Relaxed crystal structures

Y7In3N2 (Cmmm), relaxed in r2SCAN+rVV10:
{"group": "Cmmm", "cell": {"a": 4.823, "b": 24.258, "c": 4.707}, "sites": [["Y", "2a", 0, 0, 0], ["Y", "4i", 0, 0.1995, 0], ["Y", "4i", 0, 0.3979, 0], ["Y", "4j", 0, 0.0969, 0.5], ["In", "2c", 0.5, 0, 0.5], ["In", "4j", 0, 0.3062, 0.5], ["N", "4i", 0, 0.0991, 0]]}

Y7In3N2 (I4/mmm), relaxed in r2SCAN+rVV10:
{"group": "I4/mmm", "cell": {"a": 4.742, "c": 25.531}, "sites": [["Y", "2a", 0, 0, 0], ["Y", "8g", 0, 0.5, 0.0959], ["Y", "4e", 0, 0, 0.197], ["In", "2b", 0, 0, 0.5], ["In", "4e", 0, 0, 0.3204], ["N", "4e", 0, 0, 0.0948]]}

Y4In2O (P21/m), relaxed in r2SCAN+rVV10:
{"group": "P2_1/m", "cell": {"a": 6.339, "b": 6.819, "c": 9.045, "beta": 110.71}, "sites": [["Y", "2e", 0.0814, 0.25, 0.3519], ["Y", "2e", 0.1309, 0.25, 0.9493], ["Y", "4f", 0.4629, 0.5017, 0.7233], ["In", "2e", 0.6926, 0.25, 0.027], ["In", "2e", 0.8122, 0.25, 0.5876], ["O", "2e", 0.2987, 0.25, 0.2079]]}

Y4In2O (I4/mmm), relaxed in r2SCAN+rVV10:
{"group": "I4/mmm", "cell": {"a": 4.616, "c": 16.368}, "sites": [["Y", "4c", 0, 0.5, 0], ["Y", "4e", 0, 0, 0.169], ["In", "4e", 0, 0, 0.3618], ["O", "2a", 0, 0, 0]]}

Y7In3O2 (I4/mmm), relaxed in r2SCAN+rVV10:
{"group": "I4/mmm", "cell": {"a": 4.689, "c": 25.599}, "sites": [["Y", "2a", 0, 0, 0], ["Y", "8g", 0, 0.5, 0.0949], ["Y", "4e", 0, 0, 0.1976], ["In", "2b", 0, 0, 0.5], ["In", "4e", 0, 0, 0.3203], ["O", "4e", 0, 0, 0.0957]]}

YInSe3 (Pnma), relaxed in r2SCAN+rVV10:
{"group": "Pnma", "cell": {"a": 9.812, "b": 4.071, "c": 13.017}, "sites": [["Y", "4c", 0.5011, 0.25, 0.8465], ["In", "4c", 0.1631, 0.25, 0.0397], ["Se", "4c", 0.3133, 0.25, 0.2049], ["Se", "4c", 0.1524, 0.25, 0.4579], ["Se", "4c", -0.0085, 0.25, 0.8797]]}

YInSe3 (R3m), relaxed in r2SCAN:
{"group": "R3m", "cell": {"a": 4.161, "c": 29.483}, "sites": [["Y", "3a", 0, 0, 0], ["In", "3a", 0, 0, 0.1899], ["Se", "3a", 0, 0, 0.276], ["Se", "3a", 0, 0, 0.4853], ["Se", "3a", 0, 0, 0.7142]]}
